Relaxed structures: P4/mmm CoPt(001) on Fm-3m MgO(100)

5 cells of CoPt(001) on 4 of MgO(100), with [2-10] along [011]; the film is strained by −0.9% and −0.9% in the plane and +1.0% along its normal. The learned potential PET-MAD placed the film on the substrate, for up to three pairs of terminations. DFT then relaxed up to 6 Å on each side of the interface, with the rest of the substrate held and the rest of the film rigid, and the same atoms of each slab alone.

The interface (20 Co, 36 Mg, 36 O and 20 Pt atoms), relaxed in r2SCAN+rVV10:
112
Lattice="5.9181 0 0 0 5.9181 0 0 0 46.08" pbc="T T F"
Mg 2.956 0 6.911
Mg 5.915 0 6.911
O 1.477 1.479 6.895
O 4.436 1.479 6.895
Mg 2.956 2.959 6.911
Mg 5.915 2.959 6.911
O 1.477 4.438 6.895
O 4.436 4.438 6.895
O 2.956 -0.001 9.018
O 5.915 -0.001 9.018
Mg 1.477 1.479 8.999
Mg 4.436 1.479 8.999
O 2.956 2.958 9.018
O 5.915 2.958 9.018
Mg 1.477 4.438 8.999
Mg 4.436 4.438 8.999
Mg 2.957 0 11.094
Mg 5.916 0 11.094
O 1.478 1.479 11.111
O 4.437 1.479 11.111
Mg 2.957 2.959 11.094
Mg 5.916 2.959 11.094
O 1.478 4.438 11.111
O 4.437 4.438 11.111
O 0 0 13.194
O 2.959 0 13.194
Mg 1.48 1.48 13.194
Mg 4.439 1.48 13.194
O 0 2.959 13.194
O 2.959 2.959 13.194
Mg 1.48 4.439 13.194
Mg 4.439 4.439 13.194
Mg 0 0 15.286
Mg 2.959 0 15.286
O 1.48 1.48 15.286
O 4.439 1.48 15.286
Mg 0 2.959 15.286
Mg 2.959 2.959 15.286
O 1.48 4.439 15.286
O 4.439 4.439 15.286
O 0 0 17.379
O 2.959 0 17.379
Mg 1.48 1.48 17.379
Mg 4.439 1.48 17.379
O 0 2.959 17.379
O 2.959 2.959 17.379
Mg 1.48 4.439 17.379
Mg 4.439 4.439 17.379
O 1.477 1.48 19.478
O 4.436 1.48 19.479
Mg 0 2.961 19.477
Mg 2.955 2.961 19.476
O 1.477 4.438 19.472
O 4.436 4.438 19.478
Mg 0 5.916 19.476
Mg 2.954 5.916 19.476
Mg 1.474 1.477 21.578
Mg 4.433 1.479 21.564
O 0.007 2.967 21.577
O 2.946 2.97 21.576
Mg 1.477 4.439 21.577
Mg 4.435 4.441 21.577
O 0.004 5.907 21.575
O 2.943 5.911 21.576
O 4.424 1.482 23.585
Mg 2.936 0.036 23.687
O 1.459 1.469 23.712
Mg 0.013 2.924 23.679
Mg 2.991 2.981 23.677
O 1.486 4.435 23.748
O 4.441 4.445 23.707
Mg 5.88 5.899 23.682
Co 1.591 4.417 26.018
Co 0.493 0.985 26.169
Co 2.825 2.049 26.204
Co 5.093 3.285 26.229
Co 4.052 5.6 26.18
Pt 2.215 0.284 28
Pt 4.587 1.477 27.992
Pt 1.022 2.684 28.023
Pt 3.371 3.848 28.028
Pt 5.774 5.041 28.017
Co 0.445 0.896 29.878
Co 2.799 2.061 29.88
Co 5.157 3.262 29.882
Co 1.619 4.454 29.876
Co 3.986 5.631 29.876
Pt 2.209 0.302 31.753
Pt 4.576 1.485 31.753
Pt 1.025 2.669 31.753
Pt 3.392 3.852 31.753
Pt 5.759 5.036 31.753
Co 0.433 0.893 33.628
Co 2.8 2.077 33.628
Co 5.168 3.261 33.628
Co 1.617 4.444 33.628
Co 3.984 5.628 33.628
Pt 2.209 0.302 35.503
Pt 4.576 1.485 35.503
Pt 1.025 2.669 35.503
Pt 3.392 3.852 35.503
Pt 5.759 5.036 35.503
Co 0.433 0.893 37.378
Co 2.8 2.077 37.378
Co 5.168 3.261 37.378
Co 1.617 4.444 37.378
Co 3.984 5.628 37.378
Pt 2.209 0.302 39.253
Pt 4.576 1.485 39.253
Pt 1.025 2.669 39.253
Pt 3.392 3.852 39.253
Pt 5.759 5.036 39.253

The strained slab of P4/mmm CoPt(001) alone (20 Co and 20 Pt atoms), relaxed in r2SCAN+rVV10:
40
Lattice="5.9181 0 0 0 5.9181 0 0 0 26.88" pbc="T T F"
Co 0.405 0.896 6.914
Co 2.772 2.079 6.914
Co 5.139 3.263 6.914
Co 1.588 4.447 6.914
Co 3.956 5.63 6.914
Pt 2.18 0.304 8.754
Pt 4.547 1.488 8.754
Pt 0.996 2.671 8.754
Pt 3.364 3.855 8.754
Pt 5.731 5.038 8.754
Co 0.405 0.896 10.622
Co 2.772 2.079 10.622
Co 5.139 3.263 10.622
Co 1.588 4.447 10.622
Co 3.956 5.63 10.622
Pt 2.18 0.304 12.503
Pt 4.547 1.488 12.503
Pt 0.996 2.671 12.503
Pt 3.364 3.855 12.503
Pt 5.731 5.038 12.503
Co 0.405 0.896 14.377
Co 2.772 2.079 14.377
Co 5.139 3.263 14.377
Co 1.588 4.447 14.377
Co 3.956 5.63 14.377
Pt 2.18 0.304 16.252
Pt 4.547 1.488 16.252
Pt 0.996 2.671 16.252
Pt 3.364 3.855 16.252
Pt 5.731 5.038 16.252
Co 0.405 0.896 18.127
Co 2.772 2.079 18.127
Co 5.139 3.263 18.127
Co 1.588 4.447 18.127
Co 3.956 5.63 18.127
Pt 2.18 0.304 20.002
Pt 4.547 1.488 20.002
Pt 0.996 2.671 20.002
Pt 3.364 3.855 20.002
Pt 5.731 5.038 20.002

The interface (20 Co, 36 Mg, 36 O and 20 Pt atoms), relaxed in r2SCAN+rVV10:
112
Lattice="5.9181 0 0 0 5.9181 0 0 0 46.08" pbc="T T F"
Mg 2.956 0 6.713
Mg 5.915 0 6.713
O 1.477 1.479 6.697
O 4.436 1.479 6.697
Mg 2.956 2.959 6.713
Mg 5.915 2.959 6.713
O 1.477 4.438 6.697
O 4.436 4.438 6.697
O 2.956 -0.001 8.82
O 5.915 -0.001 8.82
Mg 1.477 1.479 8.802
Mg 4.436 1.479 8.802
O 2.956 2.958 8.82
O 5.915 2.958 8.82
Mg 1.477 4.438 8.802
Mg 4.436 4.438 8.802
Mg 2.957 0 10.896
Mg 5.916 0 10.896
O 1.478 1.479 10.914
O 4.437 1.479 10.914
Mg 2.957 2.959 10.896
Mg 5.916 2.959 10.896
O 1.478 4.438 10.914
O 4.437 4.438 10.914
O 0 0 12.996
O 2.959 0 12.996
Mg 1.48 1.48 12.996
Mg 4.439 1.48 12.996
O 0 2.959 12.996
O 2.959 2.959 12.996
Mg 1.48 4.439 12.996
Mg 4.439 4.439 12.996
Mg 0 0 15.088
Mg 2.959 0 15.088
O 1.48 1.48 15.088
O 4.439 1.48 15.088
Mg 0 2.959 15.088
Mg 2.959 2.959 15.088
O 1.48 4.439 15.088
O 4.439 4.439 15.088
O 0 0 17.181
O 2.959 0 17.181
Mg 1.48 1.48 17.181
Mg 4.439 1.48 17.181
O 0 2.959 17.181
O 2.959 2.959 17.181
Mg 1.48 4.439 17.181
Mg 4.439 4.439 17.181
Mg 0.001 0.001 19.284
Mg 2.958 0.001 19.284
O 1.48 1.48 19.28
O 4.439 1.48 19.284
Mg 0.001 2.958 19.284
Mg 2.958 2.958 19.284
O 1.48 4.439 19.284
O 4.439 4.439 19.288
O 0.008 0.007 21.39
O 2.953 0.008 21.39
Mg 1.48 1.479 21.379
Mg 4.438 1.48 21.389
O 0.007 2.951 21.39
O 2.951 2.953 21.39
Mg 1.48 4.439 21.389
Mg 4.439 4.439 21.386
Mg 2.98 0.001 23.51
O 4.438 1.481 23.483
Mg 2.958 2.98 23.51
Mg 5.898 2.958 23.51
O 1.481 4.438 23.483
O 4.439 4.44 23.452
Mg 0.001 5.898 23.51
O 1.479 1.478 23.568
Pt 1.467 1.433 26.09
Pt 5.006 0.247 26.272
Pt 3.849 2.612 26.266
Pt 0.285 3.811 26.277
Pt 2.649 4.968 26.262
Co 3.179 0.843 28.02
Co 5.672 2.016 28.02
Co 2.059 3.146 28.02
Co 4.42 4.388 28.028
Co 0.885 5.639 28.02
Pt 5.013 0.248 29.934
Pt 3.841 2.613 29.935
Pt 0.285 3.804 29.933
Pt 2.65 4.976 29.936
Pt 1.467 1.431 29.955
Co 3.243 0.839 31.792
Co 5.61 2.023 31.792
Co 2.059 3.206 31.792
Co 4.427 4.39 31.792
Co 0.876 5.574 31.792
Pt 5.019 0.247 33.666
Pt 1.468 1.431 33.666
Pt 3.835 2.614 33.666
Pt 0.284 3.798 33.666
Pt 2.651 4.982 33.666
Co 3.243 0.839 35.541
Co 5.61 2.023 35.541
Co 2.059 3.206 35.541
Co 4.427 4.39 35.541
Co 0.876 5.574 35.541
Pt 5.019 0.247 37.416
Pt 1.468 1.431 37.416
Pt 3.835 2.614 37.416
Pt 0.284 3.798 37.416
Pt 2.651 4.982 37.416
Co 3.243 0.839 39.291
Co 5.61 2.023 39.291
Co 2.059 3.206 39.291
Co 4.427 4.39 39.291
Co 0.876 5.574 39.291

The strained slab of P4/mmm CoPt(001) alone (20 Co and 20 Pt atoms), relaxed in r2SCAN+rVV10:
40
Lattice="5.9181 0 0 0 5.9181 0 0 0 26.88" pbc="T T F"
Pt 5.021 0.249 6.942
Pt 1.47 1.433 6.942
Pt 3.837 2.616 6.942
Pt 0.286 3.8 6.942
Pt 2.654 4.984 6.942
Co 3.245 0.841 8.722
Co 5.613 2.024 8.722
Co 2.062 3.208 8.722
Co 4.429 4.392 8.722
Co 0.878 5.575 8.722
Pt 5.021 0.249 10.648
Pt 1.47 1.432 10.647
Pt 3.837 2.616 10.647
Pt 0.286 3.8 10.647
Pt 2.654 4.983 10.648
Co 3.245 0.841 12.503
Co 5.612 2.024 12.503
Co 2.062 3.208 12.503
Co 4.429 4.391 12.503
Co 0.878 5.575 12.503
Pt 5.021 0.249 14.377
Pt 1.47 1.432 14.377
Pt 3.837 2.616 14.377
Pt 0.286 3.8 14.377
Pt 2.653 4.983 14.377
Co 3.245 0.841 16.252
Co 5.612 2.024 16.252
Co 2.062 3.208 16.252
Co 4.429 4.391 16.252
Co 0.878 5.575 16.252
Pt 5.021 0.249 18.127
Pt 1.47 1.432 18.127
Pt 3.837 2.616 18.127
Pt 0.286 3.8 18.127
Pt 2.653 4.983 18.127
Co 3.245 0.841 20.002
Co 5.612 2.024 20.002
Co 2.062 3.208 20.002
Co 4.429 4.391 20.002
Co 0.878 5.575 20.002
